Relaxed surfaces of ScTaRu2 (Fm-3m)

Miller indices refer to the conventional cell with roughly a = 6.3 Å. A slab's termination, or an adsorbate's site, needn't be the most stable one. Unless it was free, the lattice is the bulk crystal's, which may come from another functional.

A (110) slab (14 Ru, 7 Sc and 7 Ta atoms), relaxed in r2SCAN:
28
Lattice="4.475 0 0 0 6.3286 0 0 0 28.325" pbc="T T F"
Sc 0 0 7.182
Ru 2.237 1.637 7.595
Ta 0 3.164 7.596
Ru 2.237 4.692 7.595
Ta 2.237 0 9.574
Ru 0 1.566 9.689
Sc 2.237 3.164 9.727
Ru 0 4.762 9.689
Sc 0 0 11.9
Ru 2.237 1.582 11.942
Ta 0 3.164 11.935
Ru 2.237 4.747 11.942
Ta 2.237 0 14.162
Ru 0 1.575 14.162
Sc 2.237 3.164 14.162
Ru 0 4.753 14.162
Sc 0 0 16.425
Ru 2.237 1.582 16.383
Ta 0 3.164 16.39
Ru 2.237 4.747 16.383
Ru 0 1.566 18.636
Sc 2.237 3.164 18.598
Ru 0 4.762 18.636
Ta 2.237 0 18.751
Ru 2.237 1.637 20.73
Ta 0 3.164 20.729
Ru 2.237 4.692 20.73
Sc 0 0 21.143

A (111) slab (8 Ru, 4 Sc and 4 Ta atoms), relaxed in r2SCAN with the first 6 atoms held:
16
Lattice="4.475 0 0 -2.2375 3.8755 0 0 0 28.6018" pbc="T T F"
Ru 2.237 1.292 12.017
Ta 0 0 12.931
Ru 0 2.584 13.844
Sc 2.237 1.292 14.758
Ru 0 0 15.671
Ta 0 2.584 16.585
Sc 0 0 7.438
Ru 0 2.584 8.497
Ta 2.237 1.292 9.233
Ru 0 0 10.189
Sc 0 2.584 11.091
Ru 2.237 1.292 17.494
Sc 0 0 18.422
Ru 0 2.584 19.33
Ta 2.237 1.292 20.179
Ru 0 0 20.931

A (331) slab (32 Ru, 16 Sc and 16 Ta atoms), relaxed in r2SCAN:
64
Lattice="4.475 0 0 0 19.506 0 0 0 26.515" pbc="T T F"
Sc 0 0.069 7.473
Ru 0 8.158 8.043
Ru 2.237 18.006 8.033
Ta 0 16.472 8.329
Ta 2.237 6.726 8.412
Sc 2.237 3.522 8.624
Sc 0 13.282 8.629
Ru 2.237 14.986 8.646
Ru 0 5.202 8.706
Ru 0 1.988 9.343
Ru 2.237 11.722 9.352
Ta 2.237 0.543 9.609
Ta 0 10.211 9.634
Ru 2.237 8.734 10.03
Ru 0 18.489 10.023
Sc 0 7.176 10.438
Sc 2.237 16.95 10.397
Ru 2.237 5.628 10.743
Ru 0 15.374 10.699
Ta 2.237 13.828 10.938
Ta 0 4.08 11.01
Ru 2.237 2.62 11.437
Ru 0 12.339 11.389
Sc 0 1.046 11.806
Sc 2.237 10.806 11.774
Ru 0 9.25 12.186
Ru 2.237 19.004 12.184
Ta 2.237 7.694 12.575
Ta 0 17.448 12.552
Ru 0 6.164 12.931
Ru 2.237 15.909 12.888
Sc 0 14.37 13.217
Sc 2.237 4.623 13.298
Ru 0 3.084 13.627
Ru 2.237 12.828 13.584
Ta 0 11.299 13.94
Ta 2.237 1.545 13.963
Ru 2.237 9.743 14.329
Ru 0 19.495 14.331
Sc 0 8.187 14.741
Sc 2.237 17.947 14.709
Ru 2.237 6.653 15.126
Ru 0 16.372 15.078
Ta 2.237 14.913 15.505
Ta 0 5.165 15.577
Ru 2.237 3.618 15.816
Ru 0 13.365 15.772
Sc 0 2.043 16.118
Sc 2.237 11.817 16.077
Ru 2.237 0.504 16.492
Ru 0 10.258 16.485
Ta 2.237 8.782 16.881
Ta 0 18.45 16.906
Ru 0 7.271 17.163
Ru 2.237 17.005 17.172
Ru 2.237 13.791 17.809
Ru 0 4.007 17.869
Sc 2.237 5.71 17.886
Sc 0 15.471 17.891
Ta 0 12.267 18.103
Ta 2.237 2.521 18.187
Ru 0 0.987 18.482
Ru 2.237 10.835 18.472
Sc 2.237 18.923 19.042

A (211) slab (16 Ru, 8 Sc and 8 Ta atoms), relaxed in r2SCAN:
32
Lattice="4.475 0 0 0 10.9614 0 0 0 23.9427" pbc="T T F"
Sc 2.237 0.084 7.382
Ru 2.237 8.117 7.65
Ru 2.237 2.733 7.708
Ta 2.237 5.52 7.681
Sc 0 7.403 8.57
Ta 0 1.862 8.735
Ru 0 4.651 8.741
Ru 0 10.181 8.769
Ru 2.237 6.386 10.037
Ta 2.237 9.148 9.968
Ru 2.237 0.89 10.055
Sc 2.237 3.616 10.074
Ru 0 2.727 11.341
Ta 0 5.523 11.301
Ru 0 8.207 11.297
Sc 0 10.935 11.303
Ta 2.237 1.784 12.642
Ru 2.237 4.581 12.602
Sc 2.237 7.334 12.64
Ru 2.237 10.062 12.646
Ru 0 0.921 13.906
Sc 0 3.691 13.868
Ru 0 6.418 13.888
Ta 0 9.121 13.974
Ru 2.237 2.657 15.202
Ta 2.237 5.445 15.208
Ru 2.237 8.088 15.174
Sc 2.237 10.866 15.373
Ru 0 4.574 16.234
Ta 0 1.788 16.262
Ru 0 10.152 16.293
Sc 0 7.223 16.56
